Relaxed structures from a DFT study of interstitial H near the interface of SiO2 on the polar faces of 4H-SiC

They can include metastable forms and reference structures, such as a clean host or a free molecule. Learned potentials proposed many of the starting structures, and made any amorphous part.

A periodic cell (C182H17O126Si240, charge -1), relaxed in HSE06:
565
Lattice="10.6704 11.089 0 -11.524 11.089 0 -0.8096 0.6209 25.9901" pbc="T T T"
C 4.049 4.629 0.521
C 3.624 15.718 0.514
C 3.158 7.618 0.643
C 2.733 18.713 0.639
C 0.959 5.292 0.742
C -4.952 6.86 0.714
C 6.146 6.858 0.719
C -2.835 9.03 0.704
C 8.262 9.028 0.715
C -3.572 12.136 0.744
C -6.613 12.725 0.689
C 4.505 12.717 0.657
C 0.535 16.387 0.734
C 1.874 2.379 0.789
C -1.093 3.044 0.814
C -1.92 6.063 0.816
C 0.175 8.288 0.815
C -5.801 9.818 0.792
C 5.298 9.812 0.794
C -8.792 10.557 0.785
C 2.314 10.557 0.771
C -0.682 11.204 0.779
C 10.414 11.197 0.788
C 7.528 12.128 0.752
C 1.454 13.467 0.771
C -1.519 14.14 0.804
C -4.502 14.976 0.796
C 6.598 14.975 0.792
C -2.348 17.155 0.819
C -0.253 19.375 0.821
Si 2.741 5.849 1.183
Si 3.196 13.981 1.24
Si 2.318 16.938 1.179
Si -6.229 8.086 1.34
Si 4.864 8.081 1.341
Si -4.07 10.325 1.276
Si 7.025 10.322 1.286
Si -7.912 13.989 1.262
Si -5.799 16.215 1.306
Si 5.3 16.215 1.301
Si 0.595 3.576 1.408
Si -2.368 4.317 1.403
Si -0.234 6.583 1.444
Si -3.251 7.321 1.35
Si 1.888 8.816 1.352
Si -1.125 9.5 1.378
Si -7.075 11.04 1.382
Si 4.027 11.039 1.369
Si -10.076 11.748 1.402
Si 1.025 11.746 1.387
Si -4.939 13.262 1.367
Si 6.163 13.261 1.364
Si 0.173 14.664 1.394
Si -2.795 15.406 1.401
Si -0.661 17.67 1.449
Si -3.681 18.407 1.359
Si 1.459 19.903 1.359
Si -1.553 20.584 1.391
Si 9.197 12.449 1.518
Si -1.899 12.452 1.508
C 2.744 5.839 3.136
C 2.319 16.929 3.131
C -3.227 7.318 3.236
C -6.226 8.071 3.224
C 4.871 8.07 3.226
C 1.899 8.803 3.24
C -4.069 10.311 3.197
C 7.028 10.309 3.203
C 4.03 11.033 3.249
C 6.162 13.238 3.248
C -7.913 13.987 3.183
C 3.189 13.984 3.168
C -5.803 16.197 3.207
C 5.295 16.198 3.202
C -3.654 18.405 3.242
C 1.472 19.89 3.245
C 0.612 3.605 3.283
C -2.368 4.355 3.274
C -0.227 6.57 3.298
C -1.104 9.52 3.263
C -7.069 11.032 3.258
C -10.063 11.754 3.278
C 1.037 11.755 3.268
C -1.928 12.476 3.342
C -4.937 13.238 3.251
C 0.188 14.695 3.271
C -2.794 15.444 3.273
C -0.653 17.657 3.3
C -1.531 20.606 3.271
C 9.169 12.473 3.35
Si 2.333 4.125 3.835
Si 4.441 6.339 3.829
Si -4.51 8.571 3.837
Si 6.585 8.569 3.841
Si 4.877 14.474 3.848
Si 1.911 15.212 3.824
Si 4.016 17.429 3.827
Si 0.204 1.893 3.934
Si -0.659 4.843 3.9
Si -3.666 5.594 3.857
Si 1.492 7.071 3.856
Si -1.521 7.803 3.89
Si -7.496 9.304 3.874
Si 3.6 9.305 3.869
Si 0.612 10.024 3.882
Si -2.377 10.748 3.902
Si 8.719 10.747 3.909
Si -5.358 11.515 3.869
Si 5.738 11.516 3.867
Si -8.346 12.266 3.869
Si 2.753 12.265 3.86
Si -0.221 12.981 3.925
Si -3.231 13.72 3.897
Si 7.866 13.721 3.898
Si -6.221 14.474 3.853
Si -1.084 15.93 3.897
Si -4.093 16.681 3.86
Si 1.066 18.157 3.858
Si -1.949 18.889 3.895
Si 0.185 21.111 3.89
C 2.34 4.125 5.742
C -3.659 5.595 5.748
C 4.45 6.342 5.732
C -4.511 8.565 5.737
C 6.587 8.564 5.738
C 4.883 14.469 5.746
C 1.915 15.213 5.735
C -4.086 16.683 5.75
C 4.023 17.431 5.73
C 0.198 1.895 5.805
C -0.658 4.849 5.776
C 1.491 7.072 5.75
C -1.516 7.807 5.771
C -7.493 9.302 5.766
C 3.604 9.303 5.762
C 0.618 10.028 5.776
C -2.377 10.753 5.782
C 8.721 10.752 5.786
C -5.357 11.504 5.759
C 5.74 11.504 5.757
C -8.343 12.26 5.768
C 2.754 12.261 5.761
C -0.229 12.985 5.798
C -3.231 13.72 5.775
C 7.867 13.72 5.776
C -6.215 14.468 5.75
C -1.084 15.936 5.774
C 1.065 18.16 5.751
C -1.942 18.894 5.775
C 0.191 21.116 5.782
Si 0.637 3.628 6.385
Si -2.373 4.361 6.374
Si 2.76 5.843 6.385
Si -0.219 6.578 6.371
Si -3.235 7.327 6.362
Si -6.214 8.065 6.372
Si 4.882 8.066 6.37
Si 1.905 8.797 6.389
Si -1.089 9.53 6.399
Si -4.084 10.276 6.397
Si 7.012 10.276 6.398
Si -7.062 11.024 6.394
Si 4.034 11.025 6.39
Si -10.045 11.755 6.409
Si 1.053 11.756 6.403
Si -1.948 12.482 6.386
Si 9.149 12.482 6.389
Si -4.941 13.224 6.38
Si 6.156 13.225 6.379
Si -7.914 13.98 6.391
Si 3.184 13.98 6.387
Si 0.212 14.716 6.381
Si -2.799 15.448 6.374
Si -5.798 16.199 6.362
Si 5.3 16.199 6.36
Si 2.334 16.931 6.384
Si -0.644 17.665 6.373
Si -3.662 18.415 6.363
Si 1.479 19.884 6.393
Si -1.516 20.618 6.403
C -2.366 4.358 8.25
C -0.211 6.583 8.245
C -3.235 7.334 8.236
C -2.792 15.446 8.25
C -5.798 16.201 8.242
C 5.3 16.202 8.242
C -0.637 17.671 8.246
C -3.661 18.422 8.236
C 0.645 3.629 8.26
C 2.759 5.842 8.279
C -6.21 8.064 8.265
C 4.887 8.065 8.263
C -9.189 8.797 8.281
C 1.908 8.798 8.277
C -1.086 9.536 8.281
C -4.083 10.28 8.287
C 7.015 10.28 8.286
C -7.062 11.021 8.289
C 4.035 11.022 8.284
C -10.044 11.759 8.295
C 1.053 11.76 8.291
C -1.947 12.48 8.256
C 9.15 12.48 8.258
C -4.943 13.214 8.26
C 6.154 13.216 8.259
C -7.91 13.974 8.287
C 3.187 13.975 8.283
C 0.219 14.717 8.257
C 2.333 16.931 8.28
C -1.512 20.624 8.284
Si -1.056 3.106 8.849
Si -1.933 6.117 8.823
Si -1.481 14.194 8.848
Si -4.531 14.946 8.834
Si 6.566 14.947 8.833
Si -2.359 17.204 8.823
Si 1.053 5.347 8.911
Si -4.931 6.832 8.888
Si -7.906 7.566 8.917
Si 3.19 7.566 8.913
Si 0.199 8.301 8.899
Si -2.799 9.046 8.903
Si -5.787 9.784 8.923
Si 5.309 9.785 8.918
Si -8.764 10.522 8.918
Si 2.333 10.524 8.913
Si -11.761 11.266 8.909
Si -0.663 11.266 8.907
Si -3.648 12.007 8.916
Si 7.448 12.007 8.915
Si -6.64 12.741 8.941
Si 4.457 12.742 8.938
Si -9.613 13.49 8.926
Si 1.485 13.491 8.924
Si -7.49 15.697 8.916
Si 3.608 15.697 8.916
Si 0.628 16.435 8.911
Si -5.358 17.92 8.884
Si -0.227 19.389 8.903
Si -3.227 20.135 8.902
C -1.041 3.093 10.706
C -1.931 6.122 10.669
C -1.466 14.181 10.706
C -4.537 14.935 10.681
C 6.56 14.938 10.681
C -2.356 17.21 10.669
C 1.054 5.343 10.816
C -4.927 6.831 10.781
C -7.899 7.568 10.82
C 3.198 7.568 10.813
C 0.197 8.296 10.785
C -2.798 9.046 10.794
C -5.784 9.784 10.824
C 5.313 9.785 10.818
C -8.766 10.524 10.803
C 2.332 10.526 10.798
C -11.762 11.274 10.797
C -0.665 11.274 10.795
C -3.642 12.012 10.823
C 7.455 12.013 10.821
C -9.613 13.499 10.827
C 1.485 13.5 10.826
C -7.483 15.698 10.819
C 3.615 15.699 10.819
C 0.629 16.431 10.818
C -5.352 17.918 10.775
C -0.228 19.384 10.79
C -3.225 20.134 10.793
C -6.641 12.74 10.866
C 4.457 12.742 10.863
Si -2.361 4.356 11.088
Si -2.787 15.442 11.087
Si -5.322 5.094 11.384
Si 2.768 5.845 11.448
Si -0.255 6.563 11.396
Si -3.211 7.3 11.387
Si -9.195 8.799 11.42
Si 1.901 8.8 11.41
Si -1.08 9.543 11.393
Si -4.073 10.28 11.44
Si 7.023 10.281 11.435
Si -10.049 11.765 11.405
Si 1.049 11.766 11.404
Si -4.914 13.253 11.449
Si 6.182 13.255 11.446
Si -5.748 16.181 11.381
Si -0.68 17.65 11.396
Si -3.637 18.387 11.382
Si -1.507 20.631 11.392
Si -1.507 1.427 11.451
Si 0.606 3.623 11.454
Si -6.191 8.061 11.464
Si 4.908 8.059 11.452
Si -7.071 10.998 11.48
Si 4.027 11.001 11.474
Si -1.933 12.514 11.454
Si -7.92 13.991 11.499
Si 3.178 13.992 11.499
Si 0.181 14.71 11.457
Si 2.342 16.933 11.452
C -2.352 4.34 12.809
C -2.778 15.425 12.808
C -5.273 5.082 13.259
C 2.789 5.861 13.348
C -0.28 6.534 13.293
C -3.19 7.269 13.277
C -9.211 8.796 13.294
C 1.886 8.797 13.278
C -1.074 9.558 13.258
C -4.072 10.281 13.325
C 7.026 10.281 13.32
C -10.043 11.767 13.259
C 1.054 11.768 13.256
C -5.7 16.169 13.255
C -0.705 17.62 13.295
C -3.616 18.356 13.274
C -1.502 20.646 13.258
C -1.51 1.453 13.423
C 0.568 3.627 13.403
C -6.17 8.056 13.401
C 4.931 8.053 13.381
C -7.073 10.981 13.398
C 4.029 10.984 13.392
C -1.936 12.54 13.425
C -4.898 13.267 13.377
C 6.2 13.269 13.373
C 0.142 14.714 13.408
C 2.364 16.949 13.353
C -7.938 14.012 13.457
C 3.161 14.013 13.457
Si -0.899 4.795 13.839
Si -3.453 5.438 13.785
Si -1.497 7.817 13.848
Si -1.326 15.88 13.84
Si -3.88 16.523 13.782
Si -1.923 18.902 13.84
Si -2.736 2.884 13.868
Si -6.533 6.299 13.917
Si 4.562 6.3 13.906
Si 1.428 7.076 13.888
Si 6.671 8.526 13.949
Si -10.474 10.046 13.878
Si 0.627 10.047 13.876
Si -2.362 10.772 13.931
Si 8.734 10.775 13.922
Si -3.163 13.97 13.87
Si 1.002 18.16 13.896
Si 0.229 1.874 13.986
Si 2.249 4.201 14.037
Si -4.423 8.528 13.964
Si -7.53 9.216 14.036
Si 3.571 9.215 14.005
Si -5.35 11.519 13.966
Si 5.75 11.523 13.963
Si -8.358 12.236 13.957
Si 2.738 12.237 13.956
Si -0.198 12.959 13.995
Si -6.17 14.505 13.952
Si 4.929 14.506 13.954
Si 1.824 15.289 14.042
C -2.372 4.408 15.126
C -2.801 15.498 15.124
H 1.272 7.152 15.335
H 0.849 18.231 15.344
O -6.288 6.16 15.541
O 4.805 6.164 15.53
O -1.554 7.943 15.472
O -10.426 10.214 15.52
O 0.687 10.211 15.514
O -1.98 19.033 15.468
O 0.431 1.658 15.644
O 1.985 4.496 15.648
O -4.094 8.563 15.587
O 7 8.562 15.577
O 3.376 8.925 15.609
O -2.355 10.507 15.553
O 8.741 10.512 15.551
O -5.469 11.533 15.578
O 5.658 11.549 15.578
O -8.571 12.116 15.585
O 2.529 12.121 15.579
O 0 12.737 15.649
O -6.004 14.724 15.577
O 5.104 14.722 15.579
O -7.744 8.944 15.652
O 1.566 15.595 15.653
Si -2.599 9 16.147
Si -3.032 20.093 16.119
H -2.388 4.451 16.211
Si -9.995 11.632 16.212
Si 1.109 11.628 16.219
H -2.82 15.537 16.208
Si -6.337 16.007 16.504
Si 4.772 16.003 16.513
H -0.695 1.811 17.091
Si 2.404 5.151 17.082
O 2.478 6.761 17.061
Si 3.139 8.248 17.077
Si -7.963 8.259 17.125
Si -5.299 11.862 17.14
Si 5.809 11.858 17.145
Si 1.99 16.239 17.091
O 2.066 17.853 17.088
H -1.142 12.806 17.182
O -4.074 12.902 17.273
O 7.033 12.892 17.328
O 3.46 15.648 17.381
O -7.646 15.657 17.378
O -4.822 5.28 17.649
O -5.258 16.379 17.637
O 4.604 8.172 17.743
O -2.336 8.966 17.699
O -6.633 12.583 17.731
O 4.471 12.565 17.733
O -2.765 20.039 17.684
O -6.504 8.214 17.802
O -9.88 11.487 17.809
O 1.227 11.5 17.808
O -5.016 10.448 17.876
O 6.088 10.424 17.857
O -1.076 1.597 17.951
O 2.197 9.149 17.995
O -1.557 12.623 18.032
O -8.976 9.108 18.063
O 1.508 4.621 18.317
O 1.094 15.707 18.324
Si -2.964 13.297 18.384
Si 8.183 13.297 18.391
O -2.805 14.923 18.429
O -2.384 3.828 18.518
Si 5.591 9.082 18.625
Si -5.467 9.103 18.671
O -2.559 17.586 18.713
O -2.145 6.539 18.767
Si -9.612 10.319 18.93
Si 1.466 10.279 18.904
Si -3.125 19.087 18.936
Si -2.611 8.093 19.044
O -4.252 8.157 19.117
Si -6.989 13.332 19.127
Si 4.123 13.313 19.133
O -4.73 19.182 19.054
Si -5.217 5.044 19.246
O -8.555 13.712 19.244
Si -5.654 16.151 19.234
O 2.567 13.714 19.254
O -6.079 14.61 19.41
O 5.056 14.579 19.408
Si -2.404 5.129 19.505
O 0.081 9.784 19.475
Si -2.828 16.168 19.464
Si 1.875 3.733 19.639
Si 1.456 14.806 19.64
O -0.353 21.092 19.639
H -6.278 5.938 19.699
H -6.69 17.068 19.7
O 7.757 12.582 19.781
O -3.506 12.737 19.79
O -6.251 9.59 19.985
O 4.848 9.561 19.959
O -3.889 5.24 20.142
O 2.497 10.655 20.131
O -4.304 16.328 20.107
O 0.516 3.033 20.17
O -8.606 10.678 20.162
O 0.099 14.105 20.155
O -1.9 8.68 20.31
O -6.598 12.281 20.274
O 4.521 12.253 20.273
O -2.469 19.69 20.266
Si 4.03 10.764 20.644
O -1.761 15.902 20.636
O -1.331 4.856 20.676
Si -7.055 10.793 20.664
Si -1.422 20.781 20.81
O 2.436 4.659 20.871
Si -0.868 9.961 20.888
O 2.003 15.74 20.878
O -2.304 10.856 21.224
Si -0.516 3.607 21.294
O 9.259 10.983 21.297
H -0.058 11.157 21.313
Si -2.99 12.279 21.258
Si 8.256 12.261 21.276
Si -0.957 14.639 21.272
O -1.539 2.453 21.749
O -1.978 13.491 21.713
O 1.059 6.692 21.771
O 0.617 17.768 21.772
O -0.274 9.006 22.145
O -0.655 20.102 22.067
Si 1.654 5.248 22.173
O -6.622 10.717 22.221
O 4.517 10.679 22.195
O 6.931 12.016 22.199
O -4.312 12.227 22.233
Si 1.206 16.308 22.174
O 0.427 4.202 22.489
O -0.033 15.278 22.471
Si 0.171 7.635 22.754
Si -0.23 18.721 22.764
Si 5.62 11.521 23.043
Si -5.517 11.559 23.075
O -1.116 6.732 23.222
O -1.554 17.888 23.231
O 2.543 5.476 23.509
O 2.082 16.555 23.518
O 4.803 12.656 23.829
O -6.365 12.595 23.947
O 0.723 19.014 24.047
O -2.286 4.447 24.143
O 1.136 7.862 24.071
O -2.708 15.56 24.136
O -6.046 5.998 24.325
O -7.167 8.2 24.29
O -4.424 8.234 24.314
O 3.92 8.173 24.296
O -4.923 10.637 24.251
O 6.153 10.644 24.283
O -1.776 13.132 24.343
O -7.398 14.78 24.266
O 3.699 14.784 24.251
O -6.451 17.075 24.338
O -4.86 19.33 24.312
O -1.344 2.025 24.351
O -8.724 10.131 24.364
O 2.362 10.094 24.354
O -2.385 10.381 24.37
O -11.116 11.225 24.366
O -0.005 11.266 24.368
O -8.955 12.7 24.422
O 2.213 12.657 24.385
O -2.828 21.463 24.365
Si -1.505 5.857 24.494
Si -1.938 16.969 24.494
Si -7.85 16.256 24.62
Si 3.237 16.254 24.614
Si -5.79 7.517 24.836
Si 5.303 7.51 24.842
Si 2.413 8.538 24.773
Si -8.662 8.573 24.779
Si -3.785 9.674 24.828
Si 7.296 9.673 24.848
Si -7.492 13.295 24.808
Si 3.661 13.282 24.757
Si -9.619 11.325 24.935
Si 1.496 11.313 24.913
Si -1.472 11.637 24.9
Si 9.618 11.622 24.916
Si -2.307 3.112 25.08
Si -2.74 14.214 25.068
O -0.109 5.625 25.331
O -0.532 16.754 25.314
O -2.534 6.757 25.378
O -4.089 13.237 25.363
O 7.016 13.22 25.369
O -2.968 17.862 25.38
H 0.985 3.013 25.685
H -0.65 8.861 25.71
H 4.459 10.442 25.691
H -6.639 10.457 25.69
H 0.562 14.093 25.667
H -5.283 15.581 25.692
H 5.82 15.583 25.688
H -1.081 19.951 25.717
